Relaxed structures: Fm-3m RbI(100) on P63/mmc WSe2(0001)

5 cells of RbI(100) on 15 of WSe2(0001), with [031] along [7-5-20]; the film is strained by +4.8% and +0.9% in the plane and −0.3% along its normal. The learned potential PET-MAD placed the film on the substrate, for up to three pairs of terminations. DFT then relaxed up to 6 Å on each side of the interface, with the rest of the substrate held and the rest of the film rigid, and the same atoms of each slab alone.

The interface (25 I, 25 Rb, 120 Se and 60 W atoms), relaxed in r2SCAN+rVV10:
230
Lattice="-3.2993 11.4292 0 -11.5476 -2.8573 0 0 0 56" pbc="T T F"
Se -9.892 -1.912 7.335
Se -11.541 0.946 7.335
Se -8.242 0.946 7.335
Se -4.942 0.946 7.335
Se -1.643 0.946 7.335
Se -13.191 3.803 7.335
Se -9.892 3.803 7.335
Se -6.592 3.803 7.335
Se -3.293 3.803 7.335
Se -11.541 6.66 7.335
Se -8.242 6.66 7.335
Se -4.942 6.66 7.335
Se -9.892 9.517 7.335
Se -6.592 9.517 7.335
Se -3.293 9.517 7.335
W -11.544 -0.959 8.998
W -8.245 -0.959 8.998
W -4.945 -0.959 8.998
W -9.894 1.898 8.998
W -6.595 1.898 8.998
W -3.296 1.898 8.998
W -11.544 4.755 8.998
W -8.245 4.755 8.998
W -4.945 4.755 8.998
W -1.646 4.755 8.998
W -13.194 7.613 8.998
W -9.894 7.613 8.998
W -6.595 7.613 8.998
W -3.296 7.613 8.998
W -4.945 10.47 8.998
Se -9.894 -1.912 10.659
Se -11.544 0.945 10.659
Se -8.245 0.945 10.659
Se -4.945 0.945 10.659
Se -1.646 0.945 10.659
Se -13.193 3.802 10.659
Se -9.894 3.802 10.659
Se -6.595 3.802 10.659
Se -3.295 3.802 10.659
Se -11.544 6.66 10.659
Se -8.245 6.66 10.659
Se -4.945 6.66 10.659
Se -9.894 9.517 10.659
Se -6.595 9.517 10.659
Se -3.295 9.517 10.659
Se -11.548 -0.952 13.975
Se -8.248 -0.952 13.975
Se -4.949 -0.952 13.975
Se -9.898 1.905 13.975
Se -6.599 1.905 13.975
Se -3.299 1.905 13.975
Se -11.548 4.762 13.975
Se -8.248 4.762 13.975
Se -4.949 4.762 13.975
Se -1.65 4.762 13.975
Se -13.197 7.619 13.975
Se -9.898 7.619 13.975
Se -6.599 7.619 13.975
Se -3.299 7.619 13.975
Se -4.949 10.477 13.975
W -9.898 -1.905 15.641
W -11.548 0.952 15.641
W -8.248 0.952 15.641
W -4.949 0.952 15.641
W -1.65 0.952 15.641
W -13.197 3.81 15.641
W -9.898 3.81 15.641
W -6.599 3.81 15.641
W -3.299 3.81 15.641
W -11.548 6.667 15.641
W -8.248 6.667 15.641
W -4.949 6.667 15.641
W -9.898 9.524 15.641
W -6.599 9.524 15.641
W -3.299 9.524 15.641
Se -11.548 -0.952 17.307
Se -8.248 -0.952 17.307
Se -4.949 -0.952 17.307
Se -9.898 1.905 17.307
Se -6.599 1.905 17.307
Se -3.299 1.905 17.307
Se -11.548 4.762 17.307
Se -8.248 4.762 17.307
Se -4.949 4.762 17.307
Se -1.65 4.762 17.307
Se -13.197 7.619 17.307
Se -9.898 7.619 17.307
Se -6.599 7.619 17.307
Se -3.299 7.619 17.307
Se -4.949 10.477 17.307
Se -9.898 -1.905 20.517
Se -11.548 0.952 20.517
Se -8.248 0.952 20.517
Se -4.949 0.952 20.517
Se -1.65 0.952 20.517
Se -13.197 3.81 20.517
Se -9.898 3.81 20.517
Se -6.599 3.81 20.517
Se -3.299 3.81 20.517
Se -11.548 6.667 20.517
Se -8.248 6.667 20.517
Se -4.949 6.667 20.517
Se -9.898 9.524 20.517
Se -6.599 9.524 20.517
Se -3.299 9.524 20.517
W -11.548 -0.952 22.183
W -8.248 -0.952 22.183
W -4.949 -0.952 22.183
W -9.898 1.905 22.183
W -6.599 1.905 22.183
W -3.299 1.905 22.183
W -11.548 4.762 22.183
W -8.248 4.762 22.183
W -4.949 4.762 22.183
W -1.65 4.762 22.183
W -13.197 7.619 22.183
W -9.898 7.619 22.183
W -6.599 7.619 22.183
W -3.299 7.619 22.183
W -4.949 10.477 22.183
Se -9.898 -1.905 23.849
Se -11.548 0.952 23.849
Se -8.248 0.952 23.849
Se -4.949 0.952 23.849
Se -1.65 0.952 23.849
Se -13.197 3.81 23.849
Se -9.898 3.81 23.849
Se -6.599 3.81 23.849
Se -3.299 3.81 23.849
Se -11.548 6.667 23.849
Se -8.248 6.667 23.849
Se -4.949 6.667 23.849
Se -9.898 9.524 23.849
Se -6.599 9.524 23.849
Se -3.299 9.524 23.849
Se -11.553 -0.947 27.138
Se -8.246 -0.948 27.14
Se -4.954 -0.95 27.14
Se -9.902 1.917 27.122
Se -6.604 1.919 27.136
Se -3.299 1.91 27.127
Se -11.555 4.778 27.143
Se -8.252 4.779 27.14
Se -4.956 4.778 27.129
Se -1.652 4.78 27.136
Se -13.202 7.626 27.146
Se -6.605 7.631 27.147
Se -3.304 7.634 27.145
Se -9.902 7.632 27.15
Se -4.949 10.486 27.15
W -9.901 -1.894 28.803
W -11.545 0.963 28.795
W -8.259 0.963 28.796
W -4.949 0.961 28.794
W -1.657 0.966 28.811
W -13.203 3.825 28.811
W -9.902 3.817 28.798
W -6.6 3.826 28.803
W -3.307 3.817 28.789
W -11.552 6.679 28.815
W -8.253 6.678 28.815
W -4.952 6.675 28.808
W -9.899 9.536 28.819
W -6.604 9.537 28.811
W -3.301 9.534 28.819
Se -11.551 -0.936 30.471
Se -8.255 -0.934 30.476
Se -4.949 -0.932 30.477
Se -9.903 1.914 30.456
Se -6.604 1.915 30.459
Se -3.313 1.922 30.463
Se -11.546 4.768 30.479
Se -8.254 4.766 30.475
Se -4.944 4.766 30.466
Se -1.654 4.765 30.459
Se -13.199 7.638 30.48
Se -9.903 7.63 30.485
Se -6.6 7.629 30.48
Se -3.308 7.625 30.483
Se -4.952 10.493 30.482
Rb -10.027 -1.658 33.989
Rb -9.731 5.774 34.007
I -13.513 6.047 34.047
Rb -5.769 9.204 34.008
I -2.24 1.48 34.078
Rb -6.058 1.776 34.106
I -9.869 2.07 34.147
Rb -2.139 5.211 34.1
I -5.961 5.506 34.072
I -9.562 9.495 34.054
I -10.032 -1.658 37.645
I -5.754 9.202 37.648
Rb -2.27 1.48 37.704
I -6.068 1.774 37.692
Rb -9.878 2.057 37.728
I -2.138 5.202 37.689
Rb -5.936 5.494 37.702
I -9.723 5.774 37.652
Rb -13.509 6.064 37.689
Rb -9.546 9.483 37.692
Rb -10.036 -1.657 41.325
I -2.283 1.486 41.325
Rb -6.077 1.771 41.325
I -9.871 2.057 41.325
Rb -2.118 5.2 41.325
I -5.912 5.486 41.325
Rb -9.706 5.771 41.325
I -13.501 6.057 41.325
Rb -5.747 9.2 41.325
I -9.541 9.486 41.325
I -10.043 -1.657 44.974
Rb -2.272 1.494 44.98
I -6.084 1.771 44.974
Rb -9.86 2.065 44.98
I -2.124 5.2 44.974
Rb -5.901 5.494 44.98
I -9.713 5.772 44.974
Rb -13.489 6.066 44.98
I -5.754 9.2 44.974
Rb -9.53 9.494 44.98
Rb -10.035 -1.656 48.602
I -2.283 1.486 48.637
Rb -6.076 1.772 48.602
I -9.872 2.057 48.637
Rb -2.117 5.201 48.602
I -5.912 5.486 48.637
Rb -9.705 5.773 48.602
I -13.501 6.057 48.637
Rb -5.746 9.201 48.602
I -9.542 9.486 48.637

The strained slab of Fm-3m RbI(100) alone (25 I and 25 Rb atoms), relaxed in r2SCAN+rVV10:
50
Lattice="-3.2993 11.4292 0 -11.5476 -2.8573 0 0 0 28" pbc="T T F"
Rb -10.014 -1.632 6.722
I -2.268 1.52 6.685
Rb -6.057 1.795 6.731
I -9.852 2.085 6.681
Rb -2.1 5.223 6.731
I -5.899 5.515 6.681
Rb -9.69 5.795 6.727
I -13.488 6.083 6.678
Rb -5.727 9.23 6.73
I -9.523 9.514 6.678
Rb -2.267 1.491 10.349
Rb -9.858 2.064 10.349
Rb -5.902 5.488 10.347
Rb -13.489 6.065 10.344
Rb -9.523 9.488 10.346
I -10.029 -1.648 10.352
I -6.067 1.775 10.359
I -2.109 5.212 10.36
I -9.698 5.778 10.356
I -5.74 9.209 10.357
Rb -10.031 -1.66 14.01
I -2.278 1.483 14.01
Rb -6.072 1.769 14.01
I -9.866 2.055 14.01
Rb -2.113 5.198 14.01
I -5.907 5.484 14.01
Rb -9.701 5.769 14.01
I -13.496 6.055 14.01
Rb -5.742 9.198 14.01
I -9.536 9.484 14.01
I -10.038 -1.659 17.659
Rb -2.267 1.492 17.665
I -6.079 1.769 17.659
Rb -9.855 2.063 17.665
I -2.12 5.198 17.659
Rb -5.896 5.492 17.665
I -9.708 5.77 17.659
Rb -13.484 6.064 17.665
I -5.749 9.198 17.659
Rb -9.525 9.492 17.665
Rb -10.03 -1.658 21.287
I -2.278 1.484 21.322
Rb -6.071 1.77 21.287
I -9.867 2.055 21.322
Rb -2.112 5.199 21.287
I -5.907 5.484 21.322
Rb -9.7 5.77 21.287
I -13.496 6.055 21.322
Rb -5.741 9.199 21.287
I -9.537 9.484 21.322
